Relaxed structures from a DFT study of CoCp(CO)2 adsorbed on Si(100)-(2×1), with one NH2 and one H on each dimer, and every NH2 on the same side of the row

They can include metastable forms and reference structures, such as a clean host or a free molecule. Learned potentials proposed many of the starting structures, and made any amorphous part.

A slab (C7CoH33N4O2Si56), relaxed in r2SCAN+rVV10 with the first 32 atoms held:
103
Lattice="10.8715 0 0 0 10.8715 0 0 0 32" pbc="T T F"
H 0.806 0.806 5.006
H 6.239 0.804 5
H 1.912 1.912 5.006
H 7.35 1.914 5
H 3.524 3.524 5.006
H 8.957 3.522 5
H 4.63 4.63 5.006
H 10.068 4.632 5
H 0.804 6.239 5
H 6.242 6.242 5.006
H 7.348 7.348 5.006
H 1.914 7.35 5
H 3.522 8.957 5
H 8.959 8.959 5.006
H 4.632 10.068 5
H 10.066 10.066 5.006
Si 0 0 5.928
Si 5.436 0 5.928
Si 2.718 2.718 5.928
Si 8.154 2.718 5.928
Si 0 5.436 5.928
Si 5.436 5.436 5.928
Si 2.718 8.154 5.928
Si 8.154 8.154 5.928
Si 4.077 1.359 7.287
Si 9.513 1.359 7.287
Si 1.359 4.077 7.287
Si 6.795 4.077 7.287
Si 4.077 6.795 7.287
Si 9.513 6.795 7.287
Si 1.359 9.513 7.287
Si 6.795 9.513 7.287
Si 8.132 0.022 8.643
Si 5.46 2.699 8.644
Si 10.848 2.74 8.643
Si 8.175 5.412 8.645
Si 2.696 5.459 8.644
Si 0.025 8.134 8.644
Si 5.413 8.176 8.643
Si 2.739 10.846 8.644
Si 1.354 1.355 9.918
Si 4.083 4.084 9.923
Si 6.791 6.793 9.921
Si 9.518 9.518 9.921
Si 6.796 1.36 10.078
Si 9.512 4.074 10.082
Si 1.364 6.798 10.081
Si 4.072 9.505 10.083
Si 2.73 2.704 11.222
Si 8.171 8.141 11.227
Si 10.869 0.003 11.252
Si 5.434 5.445 11.255
Si 8.161 2.707 11.482
Si 0.008 5.434 11.472
Si 2.724 8.142 11.495
Si 5.44 10.863 11.467
Si 4.001 1.409 12.715
Si 1.442 3.992 12.694
Si 6.734 4.146 12.717
Si 9.442 6.85 12.727
Si 6.875 9.427 12.696
Si 1.288 9.582 12.729
Si 9.579 1.282 12.754
Si 4.146 6.716 12.771
Si 2.191 0.517 13.932
Si 4.938 3.206 13.906
Si 7.643 5.938 13.939
Si 10.362 8.652 13.936
Si 0.488 2.256 13.962
Si 3.212 4.887 13.969
Si 5.946 7.675 13.964
Si 8.637 10.342 13.966
H 2.559 0.135 15.332
H 5.321 2.81 15.296
H 8.021 5.568 15.338
H 10.731 8.286 15.343
N 0.036 2.886 15.505
N 5.548 8.303 15.538
N 2.709 5.109 15.635
N 8.117 10.616 15.623
H 7.458 0.506 15.756
H 1.987 5.802 15.79
H 0.711 3.463 15.989
H 6.293 8.856 15.951
H 10.318 2.379 16.147
H 4.946 0.153 16.195
H 5.177 7.661 16.226
H 3.453 5.255 16.307
H 8.861 10.727 16.302
C 4.896 0.49 17.219
H 3.275 2.013 17.184
O 5.579 4.863 17.464
C 4.008 1.454 17.748
C 5.746 3.751 17.72
C 7.654 2.156 18.028
O 8.808 2.181 17.988
Co 5.946 2.088 18.083
H 6.536 10.221 18.21
C 5.723 0.056 18.293
C 4.243 1.569 19.167
C 5.293 0.699 19.505
H 3.718 2.231 19.838
H 5.73 0.566 20.482

A slab (C7CoH33N4O2Si56), relaxed in r2SCAN+rVV10 with the first 32 atoms held:
103
Lattice="10.8715 0 0 0 10.8715 0 0 0 32" pbc="T T F"
H 0.806 0.806 5.006
H 6.239 0.804 5
H 1.912 1.912 5.006
H 7.35 1.914 5
H 3.524 3.524 5.006
H 8.957 3.522 5
H 4.63 4.63 5.006
H 10.068 4.632 5
H 0.804 6.239 5
H 6.242 6.242 5.006
H 7.348 7.348 5.006
H 1.914 7.35 5
H 3.522 8.957 5
H 8.959 8.959 5.006
H 4.632 10.068 5
H 10.066 10.066 5.006
Si 0 0 5.928
Si 5.436 0 5.928
Si 2.718 2.718 5.928
Si 8.154 2.718 5.928
Si 0 5.436 5.928
Si 5.436 5.436 5.928
Si 2.718 8.154 5.928
Si 8.154 8.154 5.928
Si 4.077 1.359 7.287
Si 9.513 1.359 7.287
Si 1.359 4.077 7.287
Si 6.795 4.077 7.287
Si 4.077 6.795 7.287
Si 9.513 6.795 7.287
Si 1.359 9.513 7.287
Si 6.795 9.513 7.287
Si 8.131 0.024 8.643
Si 5.46 2.698 8.645
Si 10.849 2.741 8.643
Si 8.172 5.413 8.644
Si 2.696 5.459 8.643
Si 0.026 8.133 8.644
Si 5.413 8.176 8.644
Si 2.737 10.847 8.644
Si 1.353 1.355 9.921
Si 4.078 4.081 9.921
Si 6.787 6.789 9.923
Si 9.517 9.519 9.918
Si 6.797 1.36 10.082
Si 9.512 4.076 10.078
Si 1.367 6.8 10.083
Si 4.074 9.509 10.081
Si 2.731 2.701 11.227
Si 8.167 8.142 11.221
Si 10.868 0.003 11.252
Si 5.426 5.438 11.256
Si 8.164 2.712 11.482
Si 0.008 5.432 11.467
Si 2.729 8.149 11.495
Si 5.437 10.864 11.472
Si 4.02 1.43 12.727
Si 1.444 3.998 12.696
Si 6.725 4.138 12.717
Si 9.462 6.871 12.714
Si 6.879 9.431 12.694
Si 1.289 9.584 12.729
Si 9.589 1.293 12.754
Si 4.155 6.726 12.771
Si 2.218 0.51 13.936
Si 4.933 3.229 13.939
Si 7.665 5.934 13.905
Si 10.353 8.682 13.932
Si 0.529 2.236 13.967
Si 3.196 4.926 13.965
Si 5.984 7.661 13.969
Si 8.615 10.386 13.961
H 2.585 0.141 15.344
H 5.303 2.849 15.338
H 8.061 5.55 15.295
H 10.735 8.314 15.332
N 2.566 5.326 15.538
N 7.986 10.84 15.503
N 0.256 2.757 15.623
N 5.762 8.168 15.634
H 10.366 3.416 15.756
H 5.075 8.898 15.784
H 2.012 4.581 15.951
H 7.409 10.167 15.99
H 8.489 0.565 16.142
H 3.209 5.695 16.226
H 10.701 5.941 16.202
H 0.147 2.014 16.303
H 5.601 7.426 16.304
C 10.352 5.996 17.222
H 8.821 7.609 17.16
O 5.976 5.294 17.443
C 7.088 5.133 17.704
C 9.379 6.883 17.734
O 8.675 2.08 17.974
C 8.694 3.234 18.017
Co 8.751 4.942 18.076
H 0.619 4.369 18.237
C 10.779 5.177 18.307
C 9.248 6.655 19.154
C 10.12 5.612 19.509
H 8.575 7.181 19.813
H 10.245 5.183 20.49

A slab (C7CoH33N4O2Si56), relaxed in r2SCAN+rVV10 with the first 32 atoms held:
103
Lattice="10.8715 0 0 0 10.8715 0 0 0 32" pbc="T T F"
H 0.806 0.806 5.006
H 6.239 0.804 5
H 1.912 1.912 5.006
H 7.35 1.914 5
H 3.524 3.524 5.006
H 8.957 3.522 5
H 4.63 4.63 5.006
H 10.068 4.632 5
H 0.804 6.239 5
H 6.242 6.242 5.006
H 7.348 7.348 5.006
H 1.914 7.35 5
H 3.522 8.957 5
H 8.959 8.959 5.006
H 4.632 10.068 5
H 10.066 10.066 5.006
Si 0 0 5.928
Si 5.436 0 5.928
Si 2.718 2.718 5.928
Si 8.154 2.718 5.928
Si 0 5.436 5.928
Si 5.436 5.436 5.928
Si 2.718 8.154 5.928
Si 8.154 8.154 5.928
Si 4.077 1.359 7.287
Si 9.513 1.359 7.287
Si 1.359 4.077 7.287
Si 6.795 4.077 7.287
Si 4.077 6.795 7.287
Si 9.513 6.795 7.287
Si 1.359 9.513 7.287
Si 6.795 9.513 7.287
Si 8.132 0.025 8.644
Si 5.459 2.7 8.643
Si 10.847 2.741 8.644
Si 8.171 5.414 8.644
Si 2.696 5.459 8.644
Si 0.025 8.133 8.642
Si 5.413 8.176 8.645
Si 2.742 10.845 8.641
Si 1.358 1.354 9.913
Si 4.084 4.085 9.924
Si 6.79 6.791 9.927
Si 9.517 9.515 9.917
Si 6.796 1.365 10.081
Si 9.505 4.075 10.081
Si 1.362 6.798 10.08
Si 4.076 9.511 10.083
Si 2.73 2.706 11.221
Si 8.163 8.149 11.228
Si 0.007 10.868 11.24
Si 5.43 5.443 11.264
Si 8.151 2.718 11.494
Si 10.87 5.433 11.467
Si 2.73 8.141 11.486
Si 5.445 10.869 11.472
Si 9.595 1.287 12.731
Si 4.008 1.423 12.718
Si 1.433 3.992 12.687
Si 9.444 6.861 12.721
Si 6.891 9.449 12.707
Si 1.298 9.577 12.72
Si 6.721 4.153 12.752
Si 4.151 6.728 12.768
Si 2.206 0.511 13.923
Si 4.903 3.23 13.941
Si 10.371 8.653 13.929
Si 0.5 2.239 13.952
Si 3.176 4.92 13.966
Si 7.644 5.963 13.951
Si 5.961 7.696 13.972
Si 8.678 10.373 13.965
H 2.59 0.14 15.325
H 5.251 2.845 15.349
H 10.744 8.274 15.33
H 8.03 5.616 15.357
N 0.026 2.803 15.523
N 2.575 5.163 15.589
N 5.719 8.273 15.599
N 8.386 10.849 15.613
H 1.77 5.774 15.662
H 5.152 9.106 15.691
H 7.946 0.876 15.761
H 0.737 3.33 16.018
H 10.463 2.127 16.14
H 7.563 3.373 16.123
H 7.936 10.159 16.203
H 3.251 5.422 16.297
H 5.44 7.598 16.298
C 7.715 3.037 17.139
H 6.02 1.593 17.449
O 5.122 5.743 17.422
H 9.543 4.166 17.741
C 6.896 2.084 17.843
C 8.767 3.464 17.997
C 5.84 5.017 17.966
Co 6.889 3.949 18.775
C 7.416 1.962 19.143
C 8.562 2.831 19.246
H 7.016 1.354 19.938
H 9.158 2.972 20.134
C 6.556 4.65 20.308
O 6.332 5.124 21.331

A slab (C7CoH33N4O2Si56), relaxed in r2SCAN+rVV10 with the first 32 atoms held:
103
Lattice="10.8715 0 0 0 10.8715 0 0 0 32" pbc="T T F"
H 0.806 0.806 5.006
H 6.239 0.804 5
H 1.912 1.912 5.006
H 7.35 1.914 5
H 3.524 3.524 5.006
H 8.957 3.522 5
H 4.63 4.63 5.006
H 10.068 4.632 5
H 0.804 6.239 5
H 6.242 6.242 5.006
H 7.348 7.348 5.006
H 1.914 7.35 5
H 3.522 8.957 5
H 8.959 8.959 5.006
H 4.632 10.068 5
H 10.066 10.066 5.006
Si 0 0 5.928
Si 5.436 0 5.928
Si 2.718 2.718 5.928
Si 8.154 2.718 5.928
Si 0 5.436 5.928
Si 5.436 5.436 5.928
Si 2.718 8.154 5.928
Si 8.154 8.154 5.928
Si 4.077 1.359 7.287
Si 9.513 1.359 7.287
Si 1.359 4.077 7.287
Si 6.795 4.077 7.287
Si 4.077 6.795 7.287
Si 9.513 6.795 7.287
Si 1.359 9.513 7.287
Si 6.795 9.513 7.287
Si 8.13 0.024 8.642
Si 5.46 2.692 8.643
Si 10.85 2.74 8.643
Si 8.176 5.415 8.645
Si 2.696 5.459 8.642
Si 0.021 8.133 8.644
Si 5.414 8.176 8.644
Si 2.742 10.849 8.646
Si 1.357 1.358 9.921
Si 4.075 4.074 9.915
Si 6.796 6.798 9.925
Si 9.509 9.515 9.921
Si 6.793 1.353 10.082
Si 9.513 4.074 10.079
Si 1.362 6.797 10.079
Si 4.082 9.513 10.084
Si 2.724 2.711 11.236
Si 5.44 5.425 11.232
Si 8.15 8.164 11.245
Si 0.002 10.866 11.24
Si 8.162 2.702 11.475
Si 0.008 5.431 11.472
Si 2.726 8.151 11.479
Si 5.449 10.857 11.492
Si 9.595 1.283 12.733
Si 4.01 1.424 12.721
Si 1.443 4.006 12.721
Si 6.725 4.13 12.712
Si 4.153 6.71 12.719
Si 9.453 6.87 12.707
Si 1.294 9.582 12.727
Si 6.876 9.436 12.766
Si 2.208 0.513 13.938
Si 4.917 3.229 13.925
Si 7.66 5.933 13.898
Si 10.381 8.646 13.942
Si 0.511 2.237 13.963
Si 3.202 4.955 13.971
Si 5.935 7.615 13.969
Si 8.693 10.367 13.988
H 2.585 0.137 15.34
H 5.296 2.833 15.321
H 8.065 5.555 15.285
H 10.752 8.269 15.342
N 2.681 5.497 15.527
N 0.188 2.742 15.603
N 5.437 7.833 15.635
H 10.546 3.609 15.716
N 8.45 10.815 15.664
H 4.656 8.461 15.782
H 7.682 0.572 15.867
H 7.981 3.06 16.05
H 2.165 4.861 16.12
H 3.325 6.059 16.068
H 10.624 2.032 16.18
H 6.172 8.069 16.291
H 8.433 10.049 16.326
H 6.157 4.814 16.958
C 7.807 3.321 17.082
O 8.373 7.672 17.418
C 6.847 4.245 17.564
C 8.531 6.563 17.696
Co 8.728 4.909 18.087
H 9.369 2.17 18.187
C 8.541 2.861 18.21
C 10.433 5.045 18.245
O 0.703 5.14 18.344
C 6.946 4.307 19.001
C 7.986 3.45 19.399
H 6.343 4.927 19.644
H 8.335 3.287 20.406

A slab (C7CoH33N4O2Si56), relaxed in r2SCAN+rVV10 with the first 32 atoms held:
103
Lattice="10.8715 0 0 0 10.8715 0 0 0 32" pbc="T T F"
H 0.806 0.806 5.006
H 6.239 0.804 5
H 1.912 1.912 5.006
H 7.35 1.914 5
H 3.524 3.524 5.006
H 8.957 3.522 5
H 4.63 4.63 5.006
H 10.068 4.632 5
H 0.804 6.239 5
H 6.242 6.242 5.006
H 7.348 7.348 5.006
H 1.914 7.35 5
H 3.522 8.957 5
H 8.959 8.959 5.006
H 4.632 10.068 5
H 10.066 10.066 5.006
Si 0 0 5.928
Si 5.436 0 5.928
Si 2.718 2.718 5.928
Si 8.154 2.718 5.928
Si 0 5.436 5.928
Si 5.436 5.436 5.928
Si 2.718 8.154 5.928
Si 8.154 8.154 5.928
Si 4.077 1.359 7.287
Si 9.513 1.359 7.287
Si 1.359 4.077 7.287
Si 6.795 4.077 7.287
Si 4.077 6.795 7.287
Si 9.513 6.795 7.287
Si 1.359 9.513 7.287
Si 6.795 9.513 7.287
Si 8.132 0.024 8.641
Si 5.457 2.701 8.645
Si 10.848 2.741 8.644
Si 8.167 5.417 8.646
Si 2.697 5.459 8.644
Si 0.031 8.128 8.64
Si 5.412 8.176 8.647
Si 2.743 10.843 8.642
Si 1.361 1.352 9.912
Si 4.081 4.087 9.928
Si 6.783 6.792 9.933
Si 9.519 9.509 9.906
Si 6.791 1.36 10.076
Si 9.507 4.08 10.076
Si 1.371 6.798 10.084
Si 4.073 9.507 10.088
Si 2.73 2.703 11.225
Si 8.168 8.149 11.222
Si 0.01 10.857 11.228
Si 5.419 5.448 11.276
Si 8.15 2.716 11.472
Si 0.003 5.438 11.466
Si 2.731 8.142 11.505
Si 5.442 10.865 11.475
Si 9.595 1.285 12.698
Si 4.011 1.425 12.726
Si 1.435 3.997 12.692
Si 6.723 4.145 12.733
Si 9.454 6.872 12.716
Si 6.9 9.45 12.701
Si 1.287 9.577 12.732
Si 4.167 6.75 12.808
Si 2.212 0.502 13.935
Si 0.51 2.214 13.927
Si 3.199 4.913 13.948
Si 7.669 5.937 13.928
Si 4.933 3.216 13.955
Si 6.015 7.691 13.99
Si 10.363 8.662 13.951
Si 8.676 10.39 13.957
H 2.573 0.154 15.344
H 5.322 2.82 15.345
H 8.086 5.552 15.315
H 10.731 8.283 15.349
O 2.562 5.212 15.477
N 8.354 0.04 15.592
N 0.157 2.672 15.589
N 5.858 8.247 15.628
H 7.797 0.883 15.676
H 10.547 3.558 15.697
H 5.274 9.067 15.745
H 10.514 1.965 16.107
H 7.95 10.199 16.19
H 5.519 7.534 16.275
H 1.879 3.156 16.439
C 3.08 4.815 16.67
O 2.776 8.197 16.814
N 2.652 3.584 16.967
C 3.329 7.245 17.176
H 6.945 5.596 17.287
Co 4.127 5.846 17.723
H 2.861 3.22 17.88
H 5.503 3.412 17.906
C 6.17 5.535 18.035
C 5.414 4.379 18.378
H 6.046 7.616 18.826
C 5.705 6.593 18.86
C 4.523 4.712 19.45
C 4.696 6.081 19.738
H 3.84 4.041 19.948
H 4.151 6.652 20.472

A slab (H28N4Si56), relaxed in r2SCAN+rVV10 with the first 32 atoms held:
88
Lattice="10.8715 0 0 0 10.8715 0 0 0 28" pbc="T T F"
H 0.806 0.806 5.006
H 6.239 0.804 5
H 1.912 1.912 5.006
H 7.35 1.914 5
H 3.524 3.524 5.006
H 8.957 3.522 5
H 4.63 4.63 5.006
H 10.068 4.632 5
H 0.804 6.239 5
H 6.242 6.242 5.006
H 7.348 7.348 5.006
H 1.914 7.35 5
H 3.522 8.957 5
H 8.959 8.959 5.006
H 4.632 10.068 5
H 10.066 10.066 5.006
Si 0 0 5.928
Si 5.436 0 5.928
Si 2.718 2.718 5.928
Si 8.154 2.718 5.928
Si 0 5.436 5.928
Si 5.436 5.436 5.928
Si 2.718 8.154 5.928
Si 8.154 8.154 5.928
Si 4.077 1.359 7.287
Si 9.513 1.359 7.287
Si 1.359 4.077 7.287
Si 6.795 4.077 7.287
Si 4.077 6.795 7.287
Si 9.513 6.795 7.287
Si 1.359 9.513 7.287
Si 6.795 9.513 7.287
Si 8.132 0.024 8.645
Si 5.461 2.698 8.644
Si 10.848 2.741 8.644
Si 8.173 5.412 8.642
Si 2.696 5.46 8.645
Si 0.025 8.134 8.644
Si 5.412 8.177 8.643
Si 2.737 10.848 8.643
Si 1.353 1.354 9.921
Si 4.082 4.081 9.921
Si 6.789 6.79 9.92
Si 9.518 9.517 9.921
Si 6.798 1.364 10.084
Si 9.508 4.076 10.079
Si 1.363 6.799 10.084
Si 4.073 9.512 10.079
Si 2.731 2.703 11.225
Si 8.167 8.139 11.223
Si 10.869 0.003 11.254
Si 5.434 5.438 11.253
Si 8.162 2.716 11.49
Si 0.001 5.433 11.47
Si 2.726 8.152 11.489
Si 5.437 10.869 11.47
Si 4.02 1.433 12.726
Si 1.441 3.998 12.689
Si 6.721 4.144 12.732
Si 9.455 6.869 12.726
Si 6.877 9.433 12.689
Si 1.286 9.579 12.733
Si 9.59 1.294 12.756
Si 4.155 6.729 12.754
Si 2.221 0.506 13.933
Si 4.916 3.24 13.941
Si 7.656 5.942 13.932
Si 10.352 8.675 13.942
Si 0.537 2.234 13.964
Si 3.182 4.946 13.953
Si 5.972 7.669 13.963
Si 8.619 10.38 13.955
H 2.586 0.143 15.342
H 5.284 2.865 15.343
H 8.024 5.577 15.34
H 10.72 8.299 15.343
N 2.554 5.414 15.5
N 7.987 10.843 15.501
N 0.3 2.76 15.619
N 5.728 8.195 15.616
H 10.448 3.45 15.778
H 4.998 8.879 15.772
H 1.997 4.719 15.983
H 7.43 10.146 15.98
H 3.14 5.921 16.146
H 8.572 0.477 16.151
H 0.243 2.044 16.33
H 5.674 7.481 16.329
